Relaxed structures from a DFT study of an O vacancy near the interface of amorphous HfO2 on amorphous InGaZn4O7

They can include metastable forms and reference structures, such as a clean host or a free molecule. Learned potentials proposed many of the starting structures, and made any amorphous part.

A periodic cell (Ga11Hf40In11O157Zn44), relaxed in r2SCAN:
263
Lattice="11 0 0 0 11 0 0 0 26.5684" pbc="T T T"
O 4.375 8.589 0.133
O 10.938 7.087 0.561
O 2.934 6.448 0.654
In 1.468 2.493 0.828
O 6.76 8.945 0.912
O 9.703 9.47 0.894
Zn 0.14 10.764 1.047
Zn 7.323 7.084 1.114
O 6.16 5.523 1.325
Zn 5.893 1.766 1.413
Zn 2.838 8.342 1.432
O 1.276 4.451 1.463
O 1.84 9.938 1.502
O 5.154 10.953 1.525
In 7.975 10.491 1.582
O 10.852 1.554 2.022
Zn 4.409 5.999 1.96
Zn 3.311 0.034 2.148
Zn 10.16 7.905 2.181
O 7.791 1.417 2.323
O 2.617 1.841 2.465
Zn 5.521 9.123 2.496
O 5.405 3.202 2.592
O 8.895 4.103 2.676
Zn 6.92 4.341 2.695
Ga 9.293 2.338 2.77
O 8.415 7.232 2.785
O 4.222 7.783 2.868
Zn 1.461 5.15 3.207
O 3.442 5.399 3.608
O 7.033 9.931 3.579
Zn 0.98 1.819 3.707
In 3.728 3.191 3.729
O 0.11 6.486 3.655
O 10.249 9.151 3.916
O 3.98 10.568 4.01
In 9.043 5.686 4.119
Zn 5.782 0.223 4.371
O 1.712 3.503 4.441
Zn 8.196 8.654 4.429
O 9.954 1.861 4.514
O 7.089 4.863 4.623
Ga 3.619 7.032 4.589
O 2.185 8.333 4.579
Zn 10.133 10.922 4.707
Ga 0.398 7.935 4.769
O 5.019 2.043 5.036
O 1.261 0.279 5.094
Ga 2.731 10.014 5.166
Zn 6.356 3.346 5.463
O 8.274 7.18 5.67
O 5.045 7.364 5.707
Zn 1.047 4.668 5.917
O 10.049 4.943 5.863
Zn 9.559 3.051 6.097
Zn 6.526 6.128 6.088
O 8.9 10.392 6.107
O 2.372 6.075 6.273
O 6.008 10.832 6.382
Ga 1.176 1.333 6.643
O 0.089 7.924 6.579
O 7.764 2.411 6.732
Zn 5.367 8.97 6.732
Zn 4.671 1.287 6.769
Ga 7.688 0.494 6.93
O 0.453 2.977 6.936
O 5.35 4.49 6.872
O 3.292 9.472 6.882
In 9.469 6.555 7.322
O 2.85 1.115 7.396
Zn 10.193 9.559 7.358
Zn 3.712 5.289 7.471
Zn 1.999 7.654 7.542
O 0.109 0.285 7.728
O 7.632 5.513 7.965
O 6.351 8.329 8.338
In 6.587 3.64 8.405
O 5.233 2.006 8.507
Ga 2.673 10.446 8.463
O 7.715 0.262 8.746
Zn 0.651 3.867 8.725
O 10.674 5.539 8.735
O 9.397 8.382 8.743
O 3.501 6.885 8.846
O 1.476 9.07 8.849
O 2.613 4.136 8.878
Zn 3.323 2.35 9.208
Zn 4.641 8.345 9.442
Ga 0.259 0.914 9.463
Zn 5.782 0.524 9.598
In 6.742 6.445 9.599
O 4.224 10.246 9.57
O 2.067 0.766 9.833
In 7.704 9.33 9.796
O 10.735 2.589 9.875
O 5.353 4.88 10.014
In 10.927 8.92 10.287
Zn 8.288 1.356 10.425
O 7.38 3.114 10.396
In 3.3 5.485 10.441
O 10.123 10.867 10.405
Ga 10.284 5.884 10.471
O 8.432 6.106 10.88
O 6.071 7.988 10.851
O 4.056 2.122 11.055
O 0.542 7.095 11.052
O 6.931 10.984 11.098
Zn 5.586 3.352 11.356
In 3.38 0.007 11.507
O 8.937 8.85 11.496
Zn 8.414 4.257 11.649
Zn 10.797 2.62 11.843
O 10.421 4.543 11.754
O 1.636 9.805 11.897
O 2.278 4.596 12.084
O 3.732 6.889 12.075
Zn 2.093 7.952 12.088
Zn 9.367 10.617 12.246
O 9.092 1.608 12.291
Zn 2.744 2.667 12.454
Zn 8.283 7.369 12.542
O 4.737 9.758 12.544
Ga 5.174 7.969 12.564
Zn 6.386 10.786 12.953
O 1.004 1.797 13.124
O 5.148 4.034 13.138
Zn 0.557 5.513 13.071
O 6.526 7.038 13.44
O 3.727 0.954 13.465
O 8.173 4.112 13.571
Zn 3.503 5.158 13.581
Zn 1.048 10.82 13.562
O 1.392 7.222 13.722
O 6.537 1.626 13.761
Ga 8.267 2.277 13.86
O 9.562 6.668 13.853
O 10.226 10.001 13.864
Zn 6.465 5.079 14.032
Zn 10.721 8.145 14.338
O 7.198 9.603 14.287
O 2.981 3.231 14.415
Zn 4.065 10.331 14.639
Hf 4.83 2.274 14.685
O 10.971 4.331 14.661
O 4.501 8.334 14.716
O 2.091 9.953 14.986
Hf 1.156 2.785 15.076
O 9.293 1.502 15.162
Hf 9.282 5.288 15.348
O 3.141 5.876 15.368
Hf 2.555 7.811 15.374
Hf 8.777 10.33 15.4
Hf 6.53 7.878 15.529
O 7.28 5.922 15.631
O 4.791 0.743 16.038
O 5.187 3.842 15.972
O 0.644 7.845 16.122
O 8.488 8.343 16.121
O 0.814 1.235 16.193
O 8.235 3.762 16.219
O 7.584 0.434 16.604
O 10.318 9.969 16.603
O 1.947 3.51 16.838
O 5.328 6.549 16.995
O 5.892 9.103 17.021
Hf 1.34 10.368 16.994
Hf 3.491 4.802 17.078
O 9.803 6.015 17.134
Hf 8.8 2.073 17.219
O 2.907 8.803 17.161
Hf 6.644 4.689 17.385
Hf 10.156 8.012 17.484
Hf 5.862 0.084 17.696
O 10.272 3.493 18.056
Hf 4.47 7.941 18.181
O 2.115 0.659 18.281
O 10.148 0.979 18.341
O 7.274 2.825 18.309
Hf 0.98 2.277 18.399
O 2.992 6.269 18.368
O 4.909 4.25 18.474
O 0.43 9.335 18.636
O 7.684 5.808 18.743
O 8.793 8.644 18.936
O 4.716 9.886 18.965
O 7.446 0.24 19.074
O 5.103 1.492 19.221
Hf 9.579 5.101 19.182
O 2.282 3.772 19.294
O 0.246 6.782 19.288
Hf 9.317 10.602 19.605
O 5.615 7.412 19.828
Hf 4.167 3.218 20.068
Hf 1.81 5.634 20.117
Hf 7.187 1.98 20.342
Hf 7.652 7.668 20.292
O 8.647 3.615 20.372
Hf 1.066 8.763 20.422
O 0.614 1.97 20.46
O 2.393 10.279 20.647
Hf 4.342 10.961 20.569
O 10.927 4.659 20.749
O 2.7 7.537 20.701
O 8.955 1.111 20.881
O 8.952 6.371 20.946
O 5.877 3.419 21.103
O 10.848 10.317 21.054
O 3.334 1.664 21.185
O 3.563 4.984 21.219
O 8.321 9.492 21.306
O 6.135 0.509 21.46
Hf 10.037 2.725 21.531
Hf 4.673 7.332 21.676
Hf 1.564 0.745 21.823
O 4.713 9.407 21.875
O 10.935 7.927 22.061
O 6.701 7.938 22.162
O 1.381 5.873 22.337
Hf 10.178 5.869 22.489
O 7.793 2.5 22.679
O 5.722 5.857 22.672
Hf 6.591 9.996 22.703
O 10.819 1.127 22.941
O 1.684 3.162 22.897
Hf 9.895 9.835 22.873
Hf 6.501 4.034 22.986
O 1.522 9.678 23.027
Hf 2.902 4.593 23.143
O 10.273 3.903 23.199
O 3.572 7.306 23.384
O 8.256 5.451 23.459
Hf 1.536 7.657 23.458
O 4.59 3.433 23.627
O 8.273 10.847 23.57
O 2.367 0.933 23.775
O 8.839 8.219 23.782
Hf 7.091 7.048 24.104
O 5.7 0.567 24.253
Hf 0.491 2.44 24.483
O 10.95 6.693 24.491
O 6.057 8.868 24.507
Hf 7.732 1.475 24.641
O 2.444 5.651 24.84
O 10.722 9.687 24.795
Hf 4.04 1.835 24.855
Zn 9.102 4.112 24.902
O 7.147 3.543 24.989
Hf 1.804 10.396 25.003
O 9.516 2.067 25.115
O 5.584 6.089 25.274
O 2.108 8.378 25.291
O 2.359 2.905 25.539
Hf 3.896 7.133 25.472
O 10.953 4.089 25.733
Hf 9.835 8.07 25.654
O 3.632 10.992 25.785
O 8.17 6.979 25.922
O 0.802 0.868 26.054
Hf 5.541 10.159 26.061
O 7.256 0.38 26.329
Zn 5.877 4.369 26.279
O 5.049 2.586 26.396
Hf 1.072 5.621 26.39

A periodic cell (Ga22Hf80In22O313Zn88, charge +2), relaxed in HSE06:
525
Lattice="11 11 0 -11 11 0 0 0 26.5684" pbc="T T T"
O 4.424 8.604 0.035
O -6.627 8.605 0.118
O -0.051 7.127 0.548
O -0.041 18.112 0.524
O 2.971 6.467 0.605
O 2.94 17.467 0.614
In 1.524 2.527 0.836
In 1.495 13.504 0.848
O -4.25 8.959 0.924
O 6.792 8.977 0.883
O -1.298 9.502 0.881
O -1.26 20.498 0.877
Zn 0.137 10.801 1.04
Zn 0.185 21.798 1.032
Zn -3.661 7.099 1.113
Zn -3.652 18.11 1.091
O -4.841 5.546 1.321
Zn 2.873 8.391 1.31
O -4.825 16.552 1.307
O 1.332 4.491 1.448
Zn -8.147 8.363 1.432
O 1.879 9.99 1.369
Zn 5.915 12.786 1.426
O 1.261 15.466 1.439
O -9.14 9.96 1.521
O -5.832 10.977 1.525
O 5.163 10.976 1.485
Zn -5.118 12.8 1.451
In -3.038 10.504 1.569
In 8.01 10.509 1.552
Zn 4.41 6.006 1.931
O -0.102 1.604 1.989
O -0.132 12.581 2.018
Zn 4.407 17.032 1.957
Zn 3.323 11.061 2.144
Zn -0.826 7.922 2.191
Zn -7.679 11.062 2.178
Zn -0.821 18.912 2.172
O -3.189 12.433 2.268
O 7.843 12.429 2.262
Zn -5.474 9.139 2.525
Zn 5.561 9.186 2.456
O -8.354 12.879 2.471
O 2.625 12.859 2.475
O 5.419 14.198 2.622
O -5.621 14.258 2.593
Ga -1.676 2.365 2.731
O -2.101 4.122 2.668
Zn -4.083 4.362 2.696
O -2.114 15.112 2.691
Zn -4.088 15.376 2.706
O -2.565 7.236 2.784
O 4.245 7.847 2.767
Ga -1.702 13.352 2.76
O -2.567 18.233 2.771
O -6.789 7.802 2.87
Zn 1.483 5.183 3.212
Zn 1.46 16.158 3.191
O 3.46 5.477 3.623
O -3.95 9.948 3.579
O 7.05 9.962 3.563
O 3.442 16.407 3.587
Zn 0.995 1.85 3.712
O 0.117 6.498 3.675
Zn 0.978 12.838 3.726
In 3.733 14.208 3.734
O 0.108 17.498 3.655
In -7.262 14.226 3.759
O -0.718 9.158 3.931
O -0.751 20.157 3.928
O -7.017 10.571 4.028
O 3.969 10.558 3.997
In -1.958 5.686 4.118
In -1.958 16.694 4.119
O 1.736 3.542 4.431
Zn -2.789 8.645 4.411
Zn 8.204 8.648 4.39
Zn -5.224 11.196 4.43
Zn 5.762 11.213 4.404
O 1.715 14.523 4.426
O -1.029 1.874 4.471
Ga 3.712 7.163 4.462
O -1.053 12.865 4.499
O -3.909 4.862 4.618
O 2.209 8.337 4.627
O -3.915 15.873 4.631
Ga 3.597 18.028 4.6
O 2.178 19.345 4.594
Zn -0.873 10.928 4.729
Zn 10.133 10.939 4.703
Ga 0.415 7.931 4.8
Ga 0.395 18.939 4.78
O -9.724 11.302 5.094
O 1.27 11.306 5.125
O -5.983 13.075 5.057
O 4.985 13.062 5.054
Ga -8.273 10.02 5.18
Ga 2.734 10.04 5.192
Zn -4.64 14.367 5.51
Zn 6.348 14.352 5.48
O -2.735 7.178 5.667
O -5.97 7.377 5.7
O 5.06 7.423 5.662
O -2.727 18.186 5.666
Zn 1.006 4.637 5.938
O -0.987 4.927 5.856
Zn 1.037 15.665 5.907
O -0.965 15.945 5.856
Zn -1.448 3.028 6.082
Zn -4.49 6.138 6.056
O -2.1 10.43 6.134
O 8.906 10.451 6.117
Zn -1.45 14.047 6.095
Zn -4.491 17.148 6.072
O 2.37 17.072 6.226
O -5.008 10.825 6.415
O 6.007 10.859 6.39
O 2.235 6.008 6.474
O 0.035 7.931 6.591
O 0.082 18.924 6.589
Ga 1.192 1.31 6.667
Ga 1.17 12.338 6.684
O 7.757 13.42 6.742
Zn -5.697 8.937 6.832
Zn 5.341 8.997 6.77
Zn -6.323 12.302 6.793
Zn 4.65 12.305 6.791
O -3.244 13.409 6.762
O 0.438 2.94 6.938
O -7.739 9.485 6.904
O 3.338 9.583 6.896
Ga 7.676 11.515 6.949
O 0.436 13.98 6.948
O -5.646 15.527 6.918
O 5.365 15.503 6.887
Ga -3.337 11.492 6.962
In -1.551 6.536 7.307
In -1.54 17.547 7.309
Zn -0.846 20.554 7.337
Zn -0.844 9.561 7.382
O -8.137 12.111 7.418
Zn 3.717 16.317 7.445
Zn 3.676 5.262 7.51
O 2.832 12.163 7.458
Zn 2.017 18.668 7.544
O 0.17 0.22 7.745
Zn 1.852 7.52 7.695
O 0.123 11.274 7.771
O -3.364 5.524 7.994
O -3.358 16.506 8
O -4.732 8.329 8.436
O 6.326 8.337 8.376
In -4.416 14.645 8.434
In 6.592 14.665 8.417
Ga -8.328 10.444 8.508
Ga 2.655 10.442 8.483
O -5.752 13.011 8.541
O 5.236 13.037 8.522
Zn 0.65 3.88 8.722
O -0.29 5.592 8.718
Zn 0.627 14.877 8.743
O -0.329 16.567 8.734
O -1.636 19.387 8.739
O -1.62 8.41 8.793
O -3.313 11.232 8.772
O 7.69 11.252 8.758
O 3.518 17.871 8.759
O 3.503 6.877 8.928
O 1.461 9.058 8.881
O 2.588 15.15 8.92
O 1.517 20.042 8.93
O 2.614 4.12 8.958
Zn -7.667 13.336 9.232
Zn 3.309 13.36 9.213
Ga 0.258 0.906 9.46
Zn 4.626 8.352 9.488
Ga 0.262 11.923 9.493
In -4.273 6.494 9.589
O 4.201 10.249 9.603
Zn -5.219 11.503 9.634
Zn 5.759 11.53 9.591
In -4.267 17.461 9.589
Zn -6.443 8.316 9.672
O -6.792 10.255 9.65
O -0.311 2.576 9.809
In 7.684 9.346 9.82
O -8.94 11.785 9.841
In -3.297 9.336 9.851
O 2.05 11.74 9.874
O -0.302 13.585 9.895
O -5.61 15.876 10.074
O 5.368 15.93 10.056
In -0.12 19.921 10.235
In -0.096 8.967 10.323
Ga -0.723 5.933 10.444
O 10.115 10.862 10.393
Zn -2.659 12.34 10.432
O -3.6 14.075 10.411
O 7.354 14.111 10.402
In 3.325 16.544 10.401
In 3.336 5.479 10.487
O -0.901 10.944 10.482
Zn 8.254 12.343 10.454
Ga -0.729 16.93 10.457
O -2.57 6.118 10.846
O 6.073 7.959 10.882
O -4.739 8.052 10.946
O -2.569 17.145 10.866
O 0.509 7.139 11.079
O 6.891 10.986 11.102
O -6.943 13.121 11.098
O 4.026 13.12 11.063
O 0.479 18.145 11.104
O -4.01 11.03 11.153
Zn 5.552 14.35 11.341
Zn -5.413 14.334 11.396
O -2.001 8.879 11.544
In 3.38 10.988 11.528
Zn -2.565 15.286 11.544
O -2.084 19.871 11.5
Zn -2.58 4.268 11.603
O -7.247 7.338 11.561
In -7.672 11.057 11.562
O -0.587 4.561 11.685
O -0.545 15.565 11.712
Zn -0.245 2.635 11.762
Zn -0.254 13.626 11.865
O 1.622 9.809 11.951
O -9.411 9.946 11.995
O 2.263 4.657 12.102
O 3.723 6.894 12.132
Zn 2.062 7.935 12.126
O 2.444 15.701 12.125
Zn 2.058 19.1 12.069
Zn -1.682 10.627 12.322
Zn 9.463 10.605 12.263
O 9.093 12.579 12.304
Zn 2.716 2.738 12.428
Zn -2.767 7.367 12.483
O -1.894 12.607 12.526
Zn 2.74 13.664 12.451
Zn -2.709 18.38 12.544
Ga -5.82 8.047 12.566
Ga 5.162 7.971 12.571
O 4.737 9.745 12.562
O -6.256 9.851 12.616
Zn 0.719 16.536 12.939
O 1.003 1.871 12.989
Zn 0.519 5.493 13.049
Zn 6.381 10.79 12.969
Zn -4.611 10.874 12.991
O 0.997 12.821 13.117
O -5.923 15.038 13.193
O 5.145 14.966 13.18
O -4.521 6.98 13.404
O -2.911 15.242 13.44
O -2.812 4.085 13.535
O 6.516 7.084 13.508
O 3.773 11.929 13.465
O -7.314 12.01 13.539
Zn 1.04 10.845 13.578
Zn 3.406 5.191 13.67
Zn -9.956 10.883 13.735
O 1.497 18.22 13.688
O -1.47 6.664 13.818
O 1.377 7.207 13.782
O 6.571 12.609 13.825
O -4.495 12.71 13.815
Zn 3.502 15.959 13.784
Zn -4.504 5.045 13.946
Ga 8.298 13.258 13.875
Ga -2.823 13.435 13.904
O -1.46 17.663 13.887
O -0.793 20.947 13.918
O -0.827 10.027 13.998
Zn -4.599 16.148 13.961
O -3.872 9.522 14.246
Zn -0.294 8.107 14.31
O 7.185 9.617 14.34
Zn -0.217 19.089 14.313
O 2.884 3.284 14.431
O 2.943 14.127 14.426
O -0.087 4.295 14.609
O -6.497 8.195 14.631
Zn -6.948 10.312 14.589
O 0.166 15.477 14.551
Zn 4.033 10.336 14.684
Hf -6.254 13.346 14.704
Hf 4.839 13.251 14.699
O 4.426 8.342 14.759
O -8.81 9.753 14.943
Hf 1.067 2.688 14.976
O 2.051 10.012 15.032
Hf 1.076 13.796 15.079
O 9.357 12.532 15.198
Hf -1.68 16.146 15.176
Hf -1.743 5.268 15.298
Hf 2.535 7.829 15.435
Hf -2.304 10.048 15.432
Hf 8.793 10.289 15.44
O -1.877 13.923 15.432
Hf 2.58 18.725 15.395
O 3.023 5.875 15.501
Hf -4.545 7.778 15.478
Hf 6.544 7.908 15.548
O 3.121 16.777 15.469
O -3.768 5.852 15.59
O -10.039 11.859 15.639
O -3.705 16.653 15.65
O -6.151 11.778 16.047
O 0.427 12.201 16.043
O 5.12 14.811 16.05
O 0.571 8.079 16.146
O -2.534 8.181 16.09
O 4.784 11.755 16.055
O -6.016 14.862 16.088
O 0.656 18.819 16.122
O -2.551 19.302 16.148
O -2.782 3.747 16.21
O -3.24 11.607 16.267
O 7.588 11.464 16.578
O -0.709 20.886 16.69
O 1.761 3.323 16.803
O 1.957 14.375 16.816
O -5.011 9.193 16.926
O -0.925 9.998 16.868
Hf -9.666 10.265 16.905
Hf 1.148 10.375 16.936
O -5.632 6.64 16.975
O 5.399 6.737 16.958
O 5.861 9.197 16.988
O -1.311 16.894 16.989
Hf 3.281 4.66 17.131
O -1.172 5.975 17.072
O -8.034 8.8 17.154
O 2.849 8.82 17.203
Hf 8.776 13.079 17.228
Hf 3.446 15.72 17.191
Hf -2.045 13.024 17.322
Hf -4.353 4.697 17.37
Hf -4.522 15.98 17.466
Hf -0.829 18.883 17.496
Hf -0.847 7.931 17.575
Hf -5.017 11.16 17.565
Hf 5.869 11.142 17.678
O -3.423 14.341 17.78
O -0.633 14.481 17.977
O -0.762 3.478 18.09
Hf -6.465 8.018 18.148
O -9.02 11.691 18.103
O 2.083 11.676 18.069
Hf 4.455 8.059 18.171
O -0.808 0.982 18.28
O 2.952 6.276 18.339
O 7.279 13.882 18.325
Hf 1.037 13.293 18.445
O 3.012 17.314 18.373
Hf 0.915 2.291 18.503
O -0.668 12.013 18.483
O 4.952 15.329 18.527
O -6.148 15.399 18.517
O 0.532 20.186 18.641
O -3.291 5.849 18.718
O 0.41 9.311 18.72
O -3.283 11.67 18.77
O -3.318 16.998 18.777
O -2.276 8.693 18.904
O -6.149 10.012 18.875
O -2.157 19.659 18.932
O 4.741 9.956 18.974
O 7.491 11.318 19.037
Hf -1.454 16.051 19.092
O 0.13 17.567 19.064
O 2.329 3.832 19.161
Hf -1.422 5.102 19.183
O 0.174 6.71 19.187
O -5.707 12.597 19.212
O 5.125 12.554 19.235
O 2.37 14.852 19.195
Hf -1.588 10.593 19.594
Hf 9.322 10.616 19.584
O -5.378 7.477 19.814
O 5.605 7.471 19.807
Hf 1.821 5.691 20.061
Hf -6.78 14.301 20.083
Hf 4.221 14.291 20.112
Hf 1.786 16.689 20.056
O -2.32 14.504 20.24
Hf -3.318 18.653 20.245
Hf -3.336 7.684 20.292
Hf 7.226 13.033 20.339
O -2.347 3.666 20.407
O 0.643 2.05 20.507
Hf 1.166 8.893 20.49
Hf -6.578 11.024 20.511
Hf -3.779 12.988 20.487
O 0.738 13.033 20.495
Hf 1.163 19.942 20.472
O -8.537 10.431 20.597
O 2.452 10.402 20.627
Hf 4.417 11.045 20.587
O 2.729 7.569 20.655
O -0.082 15.64 20.688
O 2.672 18.572 20.692
O -0.055 4.682 20.75
O 8.997 12.167 20.839
O -2.021 6.409 20.941
O -2.006 12.067 20.929
O -2.037 17.337 20.918
O -0.123 21.429 21.018
O -0.108 10.388 21.073
O -7.591 12.731 21.121
O -5.064 14.522 21.075
O 5.921 14.462 21.124
O 3.505 4.946 21.205
O 3.404 12.733 21.227
O 3.549 16.025 21.2
O -2.653 9.506 21.258
O 8.374 9.544 21.283
O -4.795 11.482 21.421
O 6.207 11.556 21.453
Hf -0.894 13.719 21.494
Hf -0.978 2.771 21.575
Hf -6.32 7.351 21.657
Hf 4.71 7.429 21.671
O -6.27 9.45 21.809
O 4.771 9.477 21.874
Hf 1.639 11.813 21.891
Hf -9.373 11.854 21.858
O -0.041 18.97 21.989
O -0.025 7.993 22.052
O 6.748 7.974 22.118
O -4.299 7.97 22.159
O 1.389 5.919 22.326
O 1.362 16.889 22.289
Hf -0.81 16.876 22.44
Hf -0.794 5.91 22.479
O -5.258 5.886 22.634
O 5.717 5.918 22.619
O -3.29 13.513 22.622
Hf -4.421 9.988 22.739
Hf 6.683 10.02 22.668
O 7.853 13.557 22.678
Hf -1.05 20.887 22.844
O 1.682 3.112 22.892
O -9.475 9.713 22.933
Hf -1.12 9.889 22.856
O -0.145 12.176 22.929
O 1.693 14.19 22.92
O -0.134 1.154 22.973
O 1.643 9.712 23.006
Hf -4.509 15.114 23
Hf 6.532 15.079 22.999
Hf 2.859 4.59 23.124
O -0.753 14.919 23.13
Hf 2.903 15.635 23.126
O -0.706 3.961 23.218
O 3.569 18.301 23.339
O 3.577 7.359 23.36
O -2.747 16.486 23.437
Hf 1.531 18.676 23.41
O -2.736 5.495 23.455
Hf 1.542 7.697 23.473
O -2.74 10.888 23.538
O 8.328 10.905 23.548
O -6.418 14.484 23.613
O 4.592 14.495 23.631
O -8.482 11.907 23.722
O -2.179 8.292 23.781
O 2.382 11.986 23.819
O -2.134 19.288 23.76
Hf -3.898 7.077 24.107
Hf -3.862 18.11 24.086
O -5.294 11.582 24.224
O 5.737 11.65 24.255
O -0.043 17.74 24.44
Hf 0.468 2.485 24.531
O -0.062 6.734 24.472
O -4.969 8.887 24.498
O 6.126 8.932 24.453
Hf 0.501 13.461 24.504
Hf -3.284 12.495 24.641
Hf 7.747 12.505 24.638
O -0.229 9.693 24.734
O 2.435 5.681 24.803
O 2.43 16.697 24.805
O -0.212 20.704 24.756
Zn -1.891 4.168 24.915
Hf -9.152 10.434 24.947
Hf -6.923 12.866 24.859
Hf 4.067 12.894 24.873
Zn -1.887 15.138 24.86
Hf 1.851 10.421 25.028
O -3.834 14.565 24.953
O 7.162 14.574 24.982
O -1.477 2.126 25.141
O -1.49 13.092 25.072
O -5.41 6.12 25.245
O 5.625 6.107 25.219
O 2.159 19.433 25.212
O 2.118 8.389 25.301
Hf 3.925 7.131 25.42
Hf -7.106 7.163 25.446
O 2.375 2.919 25.525
Hf -1.155 8.115 25.645
O 2.367 13.943 25.574
Hf -1.132 19.114 25.63
O -0.031 4.14 25.743
O -0.053 15.131 25.676
O -7.352 11.038 25.8
O 3.677 11.029 25.756
O -2.813 7.016 25.91
O -2.798 18.027 25.892
O 0.844 0.894 26.013
Hf 5.582 10.196 26.028
O 0.808 11.898 26.036
Hf -5.465 10.175 26.087
O -3.723 11.359 26.289
O 7.303 11.385 26.299
Zn -5.078 15.401 26.27
Zn 5.89 15.408 26.274
Hf 1.093 5.665 26.391
O -5.887 13.606 26.382
O 5.074 13.626 26.408
Hf 1.08 16.63 26.375
